Relaxed structures from a DFT study of these cases:
- the reaction Ni* + 2 Hacac(g) → Ni vacancy holding 2 H + Ni(acac)2(g) at a top Ni atom (originally bonded to 5 O) on bare NiO(100)
- the reaction Ni(acac)2* + 2 H* (on O) → Ni vacancy holding 2 H + Ni(acac)2(g) at a top Ni atom (originally bonded to 5 O) on bare NiO(100)
- the reaction Ni(acac)* + Hacac(g) → Ni(acac)2* + H* (on O) at a top Ni atom (originally bonded to 5 O) on bare NiO(100)
- the etch reaction NiO(s) + 2 Hacac(g) → Ni(acac)2(g) + H2O(g) of bulk NiO (Fm-3m)
- a top Ni atom (originally bonded to 5 O) carrying 1 acac (the surface has 1 H on its O atoms) on bare NiO(100)
- a top Ni atom (originally bonded to 5 O) carrying 2 acac (the surface has 2 H on its O atoms) on bare NiO(100)

They can include metastable forms and reference structures, such as a clean host or a free molecule. Learned potentials proposed many of the starting structures, and made any amorphous part.

A slab (C5H8Ni80O82), relaxed in r2SCAN+rVV10 with the first 64 atoms held:
175
Lattice="11.7531 0 0 2.9383 11.7208 0 0 0 27.5" pbc="T T F"
O 0 0.001 6
O 2.938 0.001 6
O 5.876 0.001 6
O 8.815 0.001 6
Ni 1.469 1.471 6.013
Ni 4.407 1.471 6.012
Ni 7.346 1.471 6.012
Ni 10.284 1.471 6.012
O 2.938 2.932 6
O 5.876 2.932 6
O 8.815 2.932 6
O 11.753 2.932 6
Ni 1.469 4.401 6.013
Ni 4.407 4.401 6.013
Ni 7.346 4.401 6.013
Ni 10.284 4.401 6.013
O 2.938 5.862 6
O 5.876 5.862 6
O 8.815 5.862 6
O 11.753 5.862 6
Ni 4.407 7.331 6.013
Ni 7.346 7.331 6.013
Ni 10.284 7.331 6.013
Ni 13.222 7.331 6.013
O 2.938 8.792 6
O 5.877 8.792 6
O 8.815 8.792 6
O 11.753 8.792 6
Ni 4.407 10.261 6.013
Ni 7.346 10.261 6.013
Ni 10.284 10.261 6.013
Ni 13.222 10.261 6.013
Ni 2.938 2.915 8.049
Ni 5.877 2.915 8.049
Ni 8.815 2.915 8.049
Ni 11.753 2.915 8.049
Ni 2.938 5.845 8.049
Ni 5.877 5.845 8.049
Ni 8.815 5.845 8.049
Ni 11.753 5.845 8.049
Ni 2.938 8.775 8.049
Ni 5.877 8.775 8.049
Ni 8.815 8.775 8.049
Ni 11.753 8.775 8.049
Ni 2.938 11.705 8.049
Ni 5.876 11.705 8.049
Ni 8.815 11.705 8.049
Ni 11.753 11.705 8.049
O 1.469 1.448 8.062
O 4.407 1.448 8.061
O 7.346 1.448 8.061
O 10.284 1.448 8.062
O 1.469 4.378 8.062
O 4.407 4.378 8.062
O 7.346 4.378 8.062
O 10.284 4.378 8.062
O 4.407 7.308 8.062
O 7.346 7.308 8.062
O 10.284 7.308 8.062
O 13.222 7.308 8.062
O 4.407 10.238 8.062
O 7.346 10.238 8.062
O 10.284 10.238 8.062
O 13.222 10.238 8.062
Ni 1.469 1.441 10.128
Ni 4.408 1.441 10.129
Ni 7.345 1.442 10.128
Ni 10.285 1.442 10.128
O 2.942 2.908 10.13
O 5.876 2.913 10.13
O 8.811 2.91 10.132
O 11.751 2.907 10.127
Ni 1.469 4.373 10.13
Ni 4.405 4.37 10.141
Ni 7.346 4.372 10.136
Ni 10.284 4.373 10.13
O 2.945 5.835 10.133
O 5.877 5.838 10.144
O 8.81 5.837 10.135
O 11.753 5.839 10.128
Ni 4.406 7.304 10.141
Ni 7.345 7.302 10.137
Ni 10.284 7.3 10.13
Ni 13.223 7.301 10.13
O 2.94 8.764 10.131
O 5.877 8.762 10.133
O 8.812 8.763 10.13
O 11.751 8.768 10.127
Ni 4.409 10.231 10.13
Ni 7.345 10.232 10.129
Ni 10.284 10.232 10.128
Ni 13.223 10.231 10.127
O 2.938 11.696 10.126
O 5.877 11.697 10.127
O 8.817 11.698 10.127
O 11.754 11.697 10.126
O 1.465 1.431 12.188
O 4.407 1.431 12.195
O 7.355 1.434 12.19
O 10.282 1.435 12.195
Ni 2.938 2.897 12.206
Ni 5.877 2.896 12.213
Ni 8.817 2.898 12.208
Ni 11.754 2.897 12.21
O 1.464 4.36 12.191
O 4.425 4.371 12.241
O 7.328 4.39 12.226
O 10.282 4.366 12.198
Ni 2.943 5.828 12.219
Ni 5.857 5.824 12.198
Ni 8.815 5.829 12.224
Ni 11.755 5.829 12.208
O 4.425 7.282 12.242
O 7.327 7.27 12.229
O 10.281 7.298 12.197
O 13.217 7.301 12.191
Ni 2.939 8.758 12.209
Ni 5.877 8.759 12.219
Ni 8.817 8.76 12.206
Ni 11.754 8.76 12.21
O 4.407 10.228 12.197
O 7.355 10.226 12.192
O 10.287 10.227 12.194
O 13.22 10.228 12.189
Ni 2.939 11.687 12.208
Ni 5.878 11.689 12.209
Ni 8.817 11.691 12.208
Ni 11.755 11.689 12.206
Ni 1.463 1.406 14.238
Ni 4.413 1.415 14.247
Ni 7.349 1.402 14.242
Ni 10.292 1.41 14.245
O 2.905 2.847 14.23
O 5.908 2.854 14.231
Ni 10.302 4.345 14.248
Ni 1.468 4.35 14.243
O 2.911 5.814 14.218
Ni 10.302 7.275 14.247
Ni 13.222 7.269 14.242
O 2.906 8.782 14.233
O 5.908 8.775 14.237
Ni 4.415 10.211 14.249
Ni 7.35 10.222 14.242
Ni 10.292 10.21 14.245
Ni 13.215 10.214 14.239
O 8.836 2.872 14.254
O 11.753 2.882 14.261
Ni 7.402 4.285 14.27
O 8.835 5.815 14.274
O 11.754 5.814 14.256
Ni 7.404 7.337 14.276
O 11.753 8.746 14.261
O 8.837 8.755 14.254
O 2.938 11.675 14.259
O 5.877 11.678 14.258
O 8.819 11.671 14.258
O 11.756 11.675 14.258
Ni 4.358 4.276 14.35
Ni 4.36 7.357 14.356
O 6.007 5.815 14.51
H 5.695 5.813 15.446
O 4.546 4.41 16.336
O 4.543 7.22 16.34
H 2.546 2.745 16.726
H 2.53 8.875 16.731
C 3.553 4.567 17.114
C 3.55 7.059 17.117
C 3.059 5.812 17.533
C 2.882 3.311 17.601
C 2.874 8.312 17.606
H 3.62 2.689 18.112
H 3.611 8.94 18.112
H 2.225 5.81 18.222
H 2.04 3.5 18.265
H 2.036 8.119 18.274

A slab (C10H16Ni80O84), relaxed in r2SCAN+rVV10 with the first 64 atoms held:
190
Lattice="11.7531 0 0 2.9383 11.7208 0 0 0 27.5" pbc="T T F"
O 0 0.001 6
O 2.938 0.001 6
O 5.876 0.001 6
O 8.815 0.001 6
Ni 1.469 1.471 6.013
Ni 4.407 1.471 6.012
Ni 7.346 1.471 6.012
Ni 10.284 1.471 6.012
O 2.938 2.932 6
O 5.876 2.932 6
O 8.815 2.932 6
O 11.753 2.932 6
Ni 1.469 4.401 6.013
Ni 4.407 4.401 6.013
Ni 7.346 4.401 6.013
Ni 10.284 4.401 6.013
O 2.938 5.862 6
O 5.876 5.862 6
O 8.815 5.862 6
O 11.753 5.862 6
Ni 4.407 7.331 6.013
Ni 7.346 7.331 6.013
Ni 10.284 7.331 6.013
Ni 13.222 7.331 6.013
O 2.938 8.792 6
O 5.877 8.792 6
O 8.815 8.792 6
O 11.753 8.792 6
Ni 4.407 10.261 6.013
Ni 7.346 10.261 6.013
Ni 10.284 10.261 6.013
Ni 13.222 10.261 6.013
Ni 2.938 2.915 8.049
Ni 5.877 2.915 8.049
Ni 8.815 2.915 8.049
Ni 11.753 2.915 8.049
Ni 2.938 5.845 8.049
Ni 5.877 5.845 8.049
Ni 8.815 5.845 8.049
Ni 11.753 5.845 8.049
Ni 2.938 8.775 8.049
Ni 5.877 8.775 8.049
Ni 8.815 8.775 8.049
Ni 11.753 8.775 8.049
Ni 2.938 11.705 8.049
Ni 5.876 11.705 8.049
Ni 8.815 11.705 8.049
Ni 11.753 11.705 8.049
O 1.469 1.448 8.062
O 4.407 1.448 8.061
O 7.346 1.448 8.061
O 10.284 1.448 8.062
O 1.469 4.378 8.062
O 4.407 4.378 8.062
O 7.346 4.378 8.062
O 10.284 4.378 8.062
O 4.407 7.308 8.062
O 7.346 7.308 8.062
O 10.284 7.308 8.062
O 13.222 7.308 8.062
O 4.407 10.238 8.062
O 7.346 10.238 8.062
O 10.284 10.238 8.062
O 13.222 10.238 8.062
Ni 1.473 1.439 10.132
Ni 4.403 1.443 10.132
Ni 7.343 1.442 10.128
Ni 10.288 1.439 10.128
O 2.941 2.908 10.133
O 5.872 2.907 10.135
O 8.812 2.904 10.127
O 11.759 2.904 10.132
Ni 1.476 4.377 10.139
Ni 4.404 4.38 10.137
Ni 7.342 4.37 10.135
Ni 10.285 4.367 10.122
O 2.932 5.827 10.139
O 5.89 5.828 10.136
O 8.811 5.837 10.129
O 11.751 5.832 10.125
Ni 4.404 7.298 10.117
Ni 7.346 7.302 10.14
Ni 10.283 7.301 10.124
Ni 13.224 7.297 10.128
O 2.932 8.777 10.124
O 5.889 8.777 10.14
O 8.809 8.769 10.131
O 11.749 8.767 10.121
Ni 4.41 10.228 10.139
Ni 7.342 10.232 10.14
Ni 10.283 10.235 10.123
Ni 13.223 10.233 10.135
O 2.946 11.695 10.136
O 5.878 11.695 10.137
O 8.809 11.698 10.131
O 11.751 11.702 10.126
O 4.425 7.3 12.104
O 1.478 1.434 12.202
O 4.403 1.437 12.205
O 7.344 1.439 12.199
O 10.289 1.436 12.194
Ni 2.937 2.905 12.213
Ni 5.873 2.904 12.214
Ni 8.817 2.891 12.202
Ni 11.766 2.895 12.209
O 10.286 4.343 12.18
O 1.487 4.373 12.218
O 4.408 4.381 12.215
O 7.333 4.366 12.216
Ni 8.813 5.816 12.196
Ni 11.749 5.814 12.193
Ni 5.851 5.87 12.215
O 10.279 7.292 12.18
O 13.202 7.277 12.187
Ni 2.951 8.72 12.198
Ni 5.851 8.712 12.21
Ni 8.815 8.764 12.206
Ni 11.752 8.768 12.188
O 4.436 10.206 12.238
O 7.32 10.203 12.237
O 10.277 10.247 12.181
O 13.21 10.235 12.205
Ni 2.94 11.671 12.212
Ni 5.875 11.68 12.231
Ni 8.809 11.694 12.202
Ni 11.758 11.691 12.21
Ni 2.971 5.881 12.275
O 7.336 7.304 12.255
Ni 1.474 1.415 14.245
Ni 7.35 1.412 14.244
Ni 10.296 1.406 14.236
Ni 4.371 4.317 14.235
Ni 10.307 4.317 14.226
O 8.871 5.757 14.213
O 11.717 5.789 14.244
Ni 10.285 7.272 14.22
Ni 13.111 7.262 14.225
O 2.818 8.808 14.158
O 8.87 8.782 14.234
O 11.701 8.751 14.211
Ni 10.297 10.22 14.221
O 2.946 11.693 14.241
Ni 4.404 1.422 14.251
O 2.934 2.888 14.281
O 5.868 2.869 14.267
O 8.837 2.855 14.269
O 11.765 2.874 14.268
Ni 7.413 4.266 14.271
Ni 1.463 4.36 14.269
O 5.976 5.673 14.271
Ni 7.512 7.267 14.339
Ni 4.373 10.198 14.291
Ni 13.189 10.226 14.322
Ni 7.42 10.276 14.28
O 5.878 11.684 14.294
O 8.831 11.698 14.262
O 11.746 11.694 14.275
O 2.914 5.812 14.355
O 6.028 8.816 14.502
H 5.634 6.178 15.037
H 5.896 8.609 15.442
Ni 3.512 7.566 15.471
O 7.613 7.13 16.378
O 13.504 7.566 16.395
O 4.022 9.441 16.372
O 4.913 6.746 16.484
H 9.644 5.533 16.729
H 11.046 7.602 16.731
H 1.559 0.133 16.771
C 12.912 8.631 16.78
C 3.114 10.229 16.786
H 3.447 4.538 16.897
C 13.49 9.913 16.862
H 10.894 9.355 17.037
H 11.615 0.626 17.059
C 7.63 6.095 17.098
C 5.173 5.732 17.222
C 11.492 8.464 17.229
H 12.845 10.696 17.243
C 3.556 11.586 17.254
C 6.486 5.361 17.504
C 8.976 5.626 17.59
C 4.006 4.953 17.745
H 6.639 4.495 18.133
H 8.932 4.68 18.128
H 9.399 6.391 18.245
H 3.319 5.63 18.257
H 11.482 8.273 18.307
H 3.728 11.543 18.335
H 4.304 4.146 18.411

A slab (C10H16Ni80O84), relaxed in r2SCAN+rVV10 with the first 64 atoms held:
190
Lattice="11.7531 0 0 2.9383 11.7208 0 0 0 27.5" pbc="T T F"
O 0 0.001 6
O 2.938 0.001 6
O 5.876 0.001 6
O 8.815 0.001 6
Ni 1.469 1.471 6.013
Ni 4.407 1.471 6.012
Ni 7.346 1.471 6.012
Ni 10.284 1.471 6.012
O 2.938 2.932 6
O 5.876 2.932 6
O 8.815 2.932 6
O 11.753 2.932 6
Ni 1.469 4.401 6.013
Ni 4.407 4.401 6.013
Ni 7.346 4.401 6.013
Ni 10.284 4.401 6.013
O 2.938 5.862 6
O 5.876 5.862 6
O 8.815 5.862 6
O 11.753 5.862 6
Ni 4.407 7.331 6.013
Ni 7.346 7.331 6.013
Ni 10.284 7.331 6.013
Ni 13.222 7.331 6.013
O 2.938 8.792 6
O 5.877 8.792 6
O 8.815 8.792 6
O 11.753 8.792 6
Ni 4.407 10.261 6.013
Ni 7.346 10.261 6.013
Ni 10.284 10.261 6.013
Ni 13.222 10.261 6.013
Ni 2.938 2.915 8.049
Ni 5.877 2.915 8.049
Ni 8.815 2.915 8.049
Ni 11.753 2.915 8.049
Ni 2.938 5.845 8.049
Ni 5.877 5.845 8.049
Ni 8.815 5.845 8.049
Ni 11.753 5.845 8.049
Ni 2.938 8.775 8.049
Ni 5.877 8.775 8.049
Ni 8.815 8.775 8.049
Ni 11.753 8.775 8.049
Ni 2.938 11.705 8.049
Ni 5.876 11.705 8.049
Ni 8.815 11.705 8.049
Ni 11.753 11.705 8.049
O 1.469 1.448 8.062
O 4.407 1.448 8.061
O 7.346 1.448 8.061
O 10.284 1.448 8.062
O 1.469 4.378 8.062
O 4.407 4.378 8.062
O 7.346 4.378 8.062
O 10.284 4.378 8.062
O 4.407 7.308 8.062
O 7.346 7.308 8.062
O 10.284 7.308 8.062
O 13.222 7.308 8.062
O 4.407 10.238 8.062
O 7.346 10.238 8.062
O 10.284 10.238 8.062
O 13.222 10.238 8.062
Ni 1.473 1.439 10.131
Ni 4.403 1.443 10.131
Ni 7.343 1.443 10.127
Ni 10.288 1.439 10.128
O 2.941 2.908 10.136
O 5.873 2.908 10.134
O 8.814 2.905 10.13
O 11.759 2.904 10.131
Ni 1.476 4.377 10.139
Ni 4.404 4.38 10.137
Ni 7.342 4.371 10.135
Ni 10.285 4.367 10.122
O 2.931 5.827 10.139
O 5.891 5.83 10.135
O 8.809 5.837 10.129
O 11.75 5.832 10.123
Ni 4.404 7.298 10.117
Ni 7.346 7.302 10.14
Ni 10.283 7.301 10.123
Ni 13.225 7.297 10.128
O 2.934 8.777 10.125
O 5.89 8.777 10.14
O 8.809 8.766 10.131
O 11.751 8.768 10.121
Ni 4.41 10.228 10.139
Ni 7.342 10.231 10.139
Ni 10.283 10.234 10.122
Ni 13.223 10.233 10.134
O 2.945 11.695 10.134
O 5.876 11.694 10.14
O 8.808 11.697 10.133
O 11.75 11.704 10.127
O 4.425 7.3 12.103
O 1.477 1.433 12.201
O 4.404 1.437 12.203
O 7.344 1.441 12.197
O 10.291 1.437 12.193
Ni 2.936 2.906 12.213
Ni 5.873 2.905 12.214
Ni 8.817 2.892 12.201
Ni 11.766 2.895 12.209
O 10.286 4.344 12.179
O 1.485 4.374 12.218
O 4.408 4.382 12.213
O 7.333 4.368 12.217
Ni 8.813 5.816 12.195
Ni 11.749 5.815 12.192
Ni 5.85 5.87 12.215
O 10.28 7.29 12.177
O 13.201 7.277 12.187
Ni 2.951 8.719 12.198
Ni 5.85 8.712 12.211
Ni 8.815 8.764 12.206
Ni 11.752 8.769 12.187
O 4.435 10.206 12.237
O 7.319 10.202 12.236
O 10.276 10.245 12.179
O 13.211 10.237 12.204
Ni 2.94 11.671 12.211
Ni 5.875 11.68 12.229
Ni 8.81 11.693 12.201
Ni 11.758 11.691 12.209
Ni 2.971 5.882 12.275
O 7.336 7.303 12.257
Ni 1.473 1.415 14.244
Ni 7.35 1.412 14.243
Ni 10.296 1.406 14.236
Ni 4.37 4.318 14.234
Ni 10.307 4.317 14.226
O 8.873 5.757 14.211
O 11.715 5.789 14.245
Ni 10.285 7.272 14.22
Ni 13.11 7.263 14.224
O 11.7 8.75 14.209
O 2.818 8.81 14.157
O 8.87 8.781 14.232
Ni 10.297 10.22 14.22
O 2.946 11.694 14.241
Ni 4.404 1.423 14.25
O 2.934 2.887 14.276
O 5.868 2.868 14.267
O 8.838 2.856 14.265
O 11.764 2.874 14.267
Ni 7.412 4.266 14.271
Ni 1.464 4.362 14.269
O 5.978 5.675 14.272
Ni 7.511 7.266 14.338
Ni 4.373 10.198 14.291
Ni 13.188 10.226 14.322
Ni 7.42 10.275 14.28
O 5.877 11.684 14.289
O 8.83 11.698 14.257
O 11.746 11.695 14.272
O 2.913 5.814 14.356
O 6.027 8.818 14.5
H 5.634 6.177 15.039
H 5.894 8.607 15.439
Ni 3.509 7.565 15.472
O 7.615 7.132 16.375
O 13.498 7.568 16.393
O 4.018 9.439 16.372
O 4.914 6.746 16.484
H 9.65 5.544 16.724
H 11.032 7.621 16.717
H 1.558 0.131 16.771
C 12.907 8.633 16.779
C 3.111 10.23 16.784
H 3.466 4.516 16.902
C 13.486 9.916 16.857
H 11.615 0.627 17.052
C 7.634 6.098 17.095
H 10.895 9.367 17.065
C 5.176 5.734 17.225
C 11.488 8.467 17.231
H 12.841 10.7 17.237
C 3.554 11.586 17.252
C 6.491 5.366 17.506
C 8.98 5.629 17.585
C 4.012 4.951 17.748
H 6.645 4.501 18.137
H 8.938 4.679 18.117
H 3.313 5.63 18.242
H 9.401 6.39 18.246
H 11.483 8.25 18.304
H 3.722 11.545 18.333
H 4.312 4.158 18.429

A slab (C10H16Ni80O84), relaxed in r2SCAN+rVV10 with the first 64 atoms held:
190
Lattice="11.7531 0 0 2.9383 11.7208 0 0 0 27.5" pbc="T T F"
O 0 0.001 6
O 2.938 0.001 6
O 5.876 0.001 6
O 8.815 0.001 6
Ni 1.469 1.471 6.013
Ni 4.407 1.471 6.012
Ni 7.346 1.471 6.012
Ni 10.284 1.471 6.012
O 2.938 2.932 6
O 5.876 2.932 6
O 8.815 2.932 6
O 11.753 2.932 6
Ni 1.469 4.401 6.013
Ni 4.407 4.401 6.013
Ni 7.346 4.401 6.013
Ni 10.284 4.401 6.013
O 2.938 5.862 6
O 5.876 5.862 6
O 8.815 5.862 6
O 11.753 5.862 6
Ni 4.407 7.331 6.013
Ni 7.346 7.331 6.013
Ni 10.284 7.331 6.013
Ni 13.222 7.331 6.013
O 2.938 8.792 6
O 5.877 8.792 6
O 8.815 8.792 6
O 11.753 8.792 6
Ni 4.407 10.261 6.013
Ni 7.346 10.261 6.013
Ni 10.284 10.261 6.013
Ni 13.222 10.261 6.013
Ni 2.938 2.915 8.049
Ni 5.877 2.915 8.049
Ni 8.815 2.915 8.049
Ni 11.753 2.915 8.049
Ni 2.938 5.845 8.049
Ni 5.877 5.845 8.049
Ni 8.815 5.845 8.049
Ni 11.753 5.845 8.049
Ni 2.938 8.775 8.049
Ni 5.877 8.775 8.049
Ni 8.815 8.775 8.049
Ni 11.753 8.775 8.049
Ni 2.938 11.705 8.049
Ni 5.876 11.705 8.049
Ni 8.815 11.705 8.049
Ni 11.753 11.705 8.049
O 1.469 1.448 8.062
O 4.407 1.448 8.061
O 7.346 1.448 8.061
O 10.284 1.448 8.062
O 1.469 4.378 8.062
O 4.407 4.378 8.062
O 7.346 4.378 8.062
O 10.284 4.378 8.062
O 4.407 7.308 8.062
O 7.346 7.308 8.062
O 10.284 7.308 8.062
O 13.222 7.308 8.062
O 4.407 10.238 8.062
O 7.346 10.238 8.062
O 10.284 10.238 8.062
O 13.222 10.238 8.062
Ni 1.469 1.442 10.123
Ni 4.409 1.44 10.125
Ni 7.347 1.439 10.126
Ni 10.282 1.441 10.123
O 2.94 2.909 10.132
O 5.876 2.909 10.13
O 8.812 2.911 10.13
O 11.75 2.912 10.129
Ni 1.471 4.375 10.136
Ni 4.407 4.372 10.139
Ni 7.345 4.375 10.136
Ni 10.283 4.377 10.129
O 2.931 5.824 10.138
O 5.887 5.823 10.137
O 8.814 5.839 10.135
O 11.756 5.838 10.136
Ni 4.406 7.304 10.117
Ni 7.341 7.303 10.136
Ni 10.283 7.302 10.131
Ni 13.228 7.303 10.138
O 2.928 8.773 10.137
O 5.884 8.773 10.132
O 8.812 8.766 10.134
O 11.753 8.763 10.133
Ni 4.405 10.228 10.133
Ni 7.342 10.229 10.135
Ni 10.284 10.228 10.128
Ni 13.227 10.225 10.135
O 2.938 11.7 10.123
O 5.878 11.698 10.125
O 8.818 11.696 10.129
O 11.755 11.693 10.128
O 4.409 7.275 12.103
O 1.461 1.442 12.184
O 4.413 1.434 12.187
O 7.356 1.428 12.189
O 10.276 1.442 12.185
Ni 2.935 2.895 12.207
Ni 5.886 2.892 12.202
Ni 8.814 2.898 12.201
Ni 11.748 2.901 12.199
O 1.482 4.378 12.216
O 4.409 4.363 12.243
O 7.33 4.384 12.219
O 10.281 4.368 12.2
Ni 8.808 5.833 12.22
Ni 11.759 5.833 12.218
Ni 2.977 5.859 12.223
Ni 5.835 5.857 12.213
O 7.334 7.283 12.219
O 10.282 7.298 12.199
O 13.234 7.288 12.22
Ni 5.833 8.736 12.23
Ni 8.806 8.76 12.213
Ni 11.761 8.758 12.211
O 4.401 10.246 12.201
O 7.347 10.225 12.205
O 10.285 10.22 12.198
O 13.228 10.218 12.208
Ni 5.882 11.689 12.196
Ni 8.817 11.681 12.206
Ni 11.758 11.678 12.205
Ni 14.68 11.691 12.193
Ni 2.984 8.728 12.256
O 11.727 0.003 14.237
Ni 1.453 1.416 14.225
Ni 4.422 1.397 14.228
Ni 7.356 1.381 14.236
Ni 10.274 1.409 14.235
O 5.915 2.82 14.239
Ni 10.282 4.354 14.245
Ni 10.286 7.277 14.245
O 5.921 8.825 14.229
Ni 10.287 10.199 14.244
O 5.892 11.717 14.238
O 2.91 2.828 14.256
O 8.836 2.863 14.261
O 11.723 2.877 14.259
Ni 4.412 4.206 14.3
Ni 1.394 4.274 14.259
Ni 7.422 4.264 14.258
O 2.8 5.688 14.324
O 8.83 5.82 14.278
O 11.738 5.824 14.27
Ni 7.352 7.324 14.259
Ni 13.201 7.321 14.259
O 8.822 8.745 14.269
O 2.907 8.79 14.29
O 11.746 8.75 14.267
Ni 7.353 10.229 14.267
Ni 13.225 10.22 14.259
Ni 4.393 10.327 14.252
O 8.825 11.661 14.265
O 11.753 11.664 14.262
O 6.035 5.713 14.358
H 3.1 5.992 15.214
H 5.721 5.865 15.266
Ni 4.477 8.139 15.443
O 4.483 4.687 16.237
O 4.454 9.893 16.366
O 3.167 7.072 16.519
O 6.05 7.469 16.521
H 2.526 0.67 16.591
H 8.668 7.275 16.79
C 5.432 10.34 17.064
H 3.988 2.369 17.244
C 6.82 8.248 17.164
C 4.108 4.47 17.419
C 6.566 9.609 17.43
C 2.369 0.05 17.483
C 8.1 7.635 17.655
H 1.356 0.243 17.837
C 3.161 6.734 17.756
C 4.353 3.095 17.972
H 7.309 10.133 18.016
H 5.431 2.935 18.064
H 3.096 0.33 18.243
C 3.522 5.469 18.222
H 8.714 8.332 18.221
H 7.868 6.761 18.267
H 13.454 8.134 18.415
H 3.361 8.649 18.634
C 2.693 7.788 18.716
H 3.877 2.928 18.938
H 3.353 5.247 19.268
H 2.668 7.441 19.747

A slab (C10H16Ni80O84), relaxed in r2SCAN+rVV10 with the first 64 atoms held:
190
Lattice="11.7531 0 0 2.9383 11.7208 0 0 0 27.5" pbc="T T F"
O 0 0.001 6
O 2.938 0.001 6
O 5.876 0.001 6
O 8.815 0.001 6
Ni 1.469 1.471 6.013
Ni 4.407 1.471 6.012
Ni 7.346 1.471 6.012
Ni 10.284 1.471 6.012
O 2.938 2.932 6
O 5.876 2.932 6
O 8.815 2.932 6
O 11.753 2.932 6
Ni 1.469 4.401 6.013
Ni 4.407 4.401 6.013
Ni 7.346 4.401 6.013
Ni 10.284 4.401 6.013
O 2.938 5.862 6
O 5.876 5.862 6
O 8.815 5.862 6
O 11.753 5.862 6
Ni 4.407 7.331 6.013
Ni 7.346 7.331 6.013
Ni 10.284 7.331 6.013
Ni 13.222 7.331 6.013
O 2.938 8.792 6
O 5.877 8.792 6
O 8.815 8.792 6
O 11.753 8.792 6
Ni 4.407 10.261 6.013
Ni 7.346 10.261 6.013
Ni 10.284 10.261 6.013
Ni 13.222 10.261 6.013
Ni 2.938 2.915 8.049
Ni 5.877 2.915 8.049
Ni 8.815 2.915 8.049
Ni 11.753 2.915 8.049
Ni 2.938 5.845 8.049
Ni 5.877 5.845 8.049
Ni 8.815 5.845 8.049
Ni 11.753 5.845 8.049
Ni 2.938 8.775 8.049
Ni 5.877 8.775 8.049
Ni 8.815 8.775 8.049
Ni 11.753 8.775 8.049
Ni 2.938 11.705 8.049
Ni 5.876 11.705 8.049
Ni 8.815 11.705 8.049
Ni 11.753 11.705 8.049
O 1.469 1.448 8.062
O 4.407 1.448 8.061
O 7.346 1.448 8.061
O 10.284 1.448 8.062
O 1.469 4.378 8.062
O 4.407 4.378 8.062
O 7.346 4.378 8.062
O 10.284 4.378 8.062
O 4.407 7.308 8.062
O 7.346 7.308 8.062
O 10.284 7.308 8.062
O 13.222 7.308 8.062
O 4.407 10.238 8.062
O 7.346 10.238 8.062
O 10.284 10.238 8.062
O 13.222 10.238 8.062
Ni 1.473 1.44 10.132
Ni 4.403 1.443 10.131
Ni 7.343 1.442 10.127
Ni 10.288 1.439 10.128
O 2.941 2.908 10.136
O 5.873 2.908 10.136
O 8.813 2.905 10.129
O 11.759 2.904 10.131
Ni 1.476 4.377 10.139
Ni 4.404 4.38 10.137
Ni 7.342 4.37 10.135
Ni 10.285 4.367 10.122
O 2.931 5.828 10.139
O 5.891 5.829 10.135
O 8.81 5.837 10.129
O 11.749 5.831 10.124
Ni 4.404 7.298 10.117
Ni 7.346 7.302 10.14
Ni 10.284 7.301 10.123
Ni 13.224 7.297 10.128
O 2.933 8.778 10.125
O 5.89 8.777 10.141
O 8.81 8.767 10.133
O 11.751 8.767 10.121
Ni 4.41 10.228 10.139
Ni 7.342 10.231 10.139
Ni 10.283 10.234 10.122
Ni 13.223 10.233 10.135
O 2.945 11.695 10.135
O 5.876 11.694 10.139
O 8.809 11.697 10.133
O 11.751 11.703 10.128
O 4.425 7.3 12.103
O 1.477 1.433 12.201
O 4.403 1.437 12.203
O 7.343 1.44 12.197
O 10.291 1.437 12.194
Ni 2.937 2.906 12.213
Ni 5.873 2.904 12.214
Ni 8.817 2.892 12.201
Ni 11.767 2.895 12.209
O 10.286 4.344 12.18
O 1.486 4.374 12.218
O 4.409 4.382 12.214
O 7.333 4.368 12.217
Ni 8.813 5.816 12.196
Ni 11.749 5.815 12.193
Ni 5.85 5.871 12.215
O 10.279 7.289 12.179
O 13.201 7.277 12.187
Ni 2.951 8.72 12.198
Ni 5.851 8.712 12.21
Ni 8.815 8.764 12.206
Ni 11.752 8.769 12.187
O 4.436 10.207 12.238
O 7.32 10.203 12.235
O 10.277 10.245 12.18
O 13.211 10.237 12.206
Ni 2.94 11.671 12.212
Ni 5.876 11.681 12.23
Ni 8.81 11.694 12.201
Ni 11.758 11.691 12.209
Ni 2.971 5.882 12.275
O 7.336 7.303 12.257
Ni 1.474 1.416 14.245
Ni 7.35 1.412 14.244
Ni 10.296 1.406 14.236
Ni 4.371 4.318 14.235
Ni 10.308 4.317 14.226
O 8.873 5.757 14.212
O 11.716 5.79 14.245
Ni 10.285 7.272 14.221
Ni 13.111 7.263 14.224
O 11.7 8.75 14.21
O 2.818 8.81 14.156
O 8.87 8.781 14.232
Ni 10.297 10.22 14.221
O 2.946 11.695 14.241
Ni 4.405 1.423 14.251
O 2.935 2.887 14.277
O 5.869 2.868 14.266
O 8.838 2.856 14.266
O 11.765 2.875 14.268
Ni 7.413 4.265 14.27
Ni 1.464 4.362 14.269
O 5.978 5.673 14.274
Ni 7.512 7.266 14.339
Ni 4.372 10.199 14.291
Ni 13.188 10.226 14.321
Ni 7.42 10.275 14.281
O 5.878 11.684 14.29
O 8.83 11.698 14.258
O 11.745 11.695 14.272
O 2.914 5.814 14.356
O 6.028 8.818 14.501
H 5.636 6.175 15.042
H 5.895 8.608 15.44
Ni 3.51 7.567 15.471
O 7.618 7.132 16.376
O 13.501 7.568 16.394
O 4.018 9.443 16.371
O 4.917 6.749 16.481
H 9.642 5.522 16.731
H 11.037 7.615 16.719
H 1.555 0.135 16.77
C 12.908 8.633 16.779
C 3.11 10.232 16.784
H 3.448 4.55 16.924
C 13.486 9.916 16.858
H 11.612 0.629 17.054
C 7.634 6.102 17.103
H 10.894 9.362 17.058
C 5.176 5.745 17.233
C 11.489 8.465 17.23
H 12.84 10.699 17.238
C 3.552 11.589 17.252
C 6.489 5.375 17.518
C 8.979 5.633 17.595
C 4.008 4.974 17.766
H 8.934 4.696 18.149
H 6.641 4.516 18.157
H 9.412 6.407 18.234
H 3.323 5.66 18.27
H 11.483 8.252 18.304
H 3.722 11.547 18.333
H 4.305 4.175 18.442
